Relaxed structures: Ru(0001) on MoN(0001) (δ-MoN structure)

The metal film is strained to fit the substrate, and the learned potential PET-MAD placed it. DFT then relaxed the substrate's upper half and the film's two nearest planes, with the rest of the film rigid.

The substrate's slab alone (48 Mo and 48 N atoms), relaxed in r2SCAN+rVV10:
96
Lattice="-8.5851 4.9566 0 0 -9.9133 0 0 0 29.6" pbc="T T F"
N -1.439 -9.08 5.5
N -2.871 -6.617 5.509
N -7.153 -4.122 5.507
N -4.301 -4.123 5.5
N -1.429 -4.122 5.507
N -5.732 -1.66 5.509
N -0.009 -1.66 5.509
N -7.163 0.833 5.5
N -4.291 0.835 5.507
Mo -1.475 -7.459 6.607
Mo -5.726 -4.912 6.609
Mo -0.003 -4.912 6.609
Mo -7.111 -2.505 6.612
Mo -4.337 -2.502 6.607
Mo -1.388 -2.505 6.612
Mo -2.865 0.045 6.609
Mo -7.198 2.454 6.607
Mo -4.25 2.451 6.612
Mo -2.863 -4.957 6.669
Mo -5.725 0 6.669
Mo -0.001 0 6.669
N -8.582 -1.658 7.914
N -2.858 -1.658 7.914
N -5.72 3.298 7.914
N -1.452 -9.073 8.061
N -2.861 -6.61 8.106
N -7.145 -4.136 8.093
N -4.314 -4.116 8.061
N -1.422 -4.136 8.093
N -5.722 -1.653 8.106
N -7.176 0.84 8.061
N -4.283 0.821 8.093
N -8.584 3.303 8.106
Mo -7.264 -2.44 9.449
Mo -1.541 -2.44 9.449
Mo -4.403 2.517 9.449
Mo -0.07 -9.855 9.484
Mo -1.311 -7.408 9.453
Mo -5.675 -5.083 9.457
Mo -2.931 -4.899 9.484
Mo -4.173 -2.451 9.453
Mo -8.537 -0.127 9.457
Mo -2.813 -0.127 9.457
Mo -5.793 0.058 9.484
Mo -7.034 2.506 9.453
N -5.723 -3.304 10.747
N 0 -3.304 10.747
N -2.862 1.652 10.747
N 0 -8.262 10.925
N -4.292 -5.782 10.925
N -1.432 -5.782 10.925
N -2.862 -3.305 10.925
N -7.154 -0.826 10.925
N -4.293 -0.826 10.925
N -1.43 -0.826 10.925
N -5.723 1.651 10.925
N -7.155 4.131 10.925
Mo -1.497 -7.503 12.273
Mo -8.558 -4.97 12.286
Mo -2.834 -4.97 12.286
Mo -5.742 -4.822 12.288
Mo -0.018 -4.822 12.288
Mo -7.106 -2.539 12.268
Mo -4.358 -2.546 12.273
Mo -1.383 -2.539 12.268
Mo -5.696 -0.013 12.286
Mo -2.88 0.134 12.288
Mo -7.22 2.41 12.273
Mo -4.244 2.418 12.268
N -1.416 -9.075 13.703
N -5.732 -6.589 13.672
N -0.009 -6.589 13.672
N -4.278 -4.118 13.703
N -2.87 -1.632 13.672
N -7.14 0.839 13.703
N -7.16 -4.117 13.761
N -1.436 -4.117 13.761
N -4.298 0.839 13.761
Mo -4.27 -7.38 14.991
Mo -7.132 -2.423 14.991
Mo -1.408 -2.423 14.991
Mo -0.019 -9.861 15.108
Mo -1.427 -7.441 15.075
Mo -5.686 -4.937 15.077
Mo -2.881 -4.904 15.108
Mo -4.289 -2.484 15.075
Mo -8.548 0.019 15.077
Mo -2.824 0.019 15.077
Mo -5.743 0.053 15.108
Mo -7.151 2.472 15.075
N -2.868 -6.594 16.066
N -5.73 -1.638 16.066
N -0.007 -1.638 16.066
N -1.425 -9.054 16.213
N -4.287 -4.097 16.213
N -7.148 0.859 16.213

The strained film alone (52 Ru atoms), relaxed in r2SCAN+rVV10:
52
Lattice="-8.5851 4.9566 0 0 -9.9133 0 0 0 29.6" pbc="T T F"
Ru -2.555 -7.587 18.623
Ru -5.197 -6.825 18.623
Ru -0.574 -5.681 18.623
Ru -3.215 -4.918 18.623
Ru -5.857 -4.156 18.623
Ru -8.499 -3.393 18.623
Ru -1.234 -3.012 18.623
Ru -3.876 -2.249 18.623
Ru -6.517 -1.487 18.623
Ru -1.895 -0.343 18.623
Ru -4.536 0.42 18.623
Ru -7.178 1.182 18.623
Ru -7.838 3.851 18.623
Ru -1.454 -8.731 20.645
Ru -2.114 -6.062 20.645
Ru -4.756 -5.3 20.645
Ru -7.397 -4.537 20.645
Ru -0.133 -4.156 20.645
Ru -2.775 -3.393 20.645
Ru -5.416 -2.631 20.645
Ru -8.058 -1.868 20.645
Ru -0.793 -1.487 20.645
Ru -3.435 -0.725 20.645
Ru -6.077 0.038 20.645
Ru -4.096 1.944 20.645
Ru -6.737 2.707 20.645
Ru -2.553 -7.586 22.746
Ru -5.195 -6.824 22.746
Ru -0.572 -5.68 22.746
Ru -3.213 -4.917 22.746
Ru -5.855 -4.155 22.746
Ru -8.497 -3.392 22.746
Ru -1.232 -3.011 22.746
Ru -3.874 -2.248 22.746
Ru -6.515 -1.486 22.746
Ru -1.893 -0.342 22.746
Ru -4.534 0.42 22.746
Ru -7.176 1.183 22.746
Ru -7.836 3.852 22.746
Ru -1.452 -8.73 24.873
Ru -2.113 -6.061 24.873
Ru -4.754 -5.299 24.873
Ru -7.396 -4.536 24.873
Ru -0.132 -4.155 24.873
Ru -2.773 -3.392 24.873
Ru -5.415 -2.63 24.873
Ru -8.056 -1.867 24.873
Ru -0.792 -1.486 24.873
Ru -3.434 -0.723 24.873
Ru -6.075 0.039 24.873
Ru -4.094 1.946 24.873
Ru -6.736 2.708 24.873
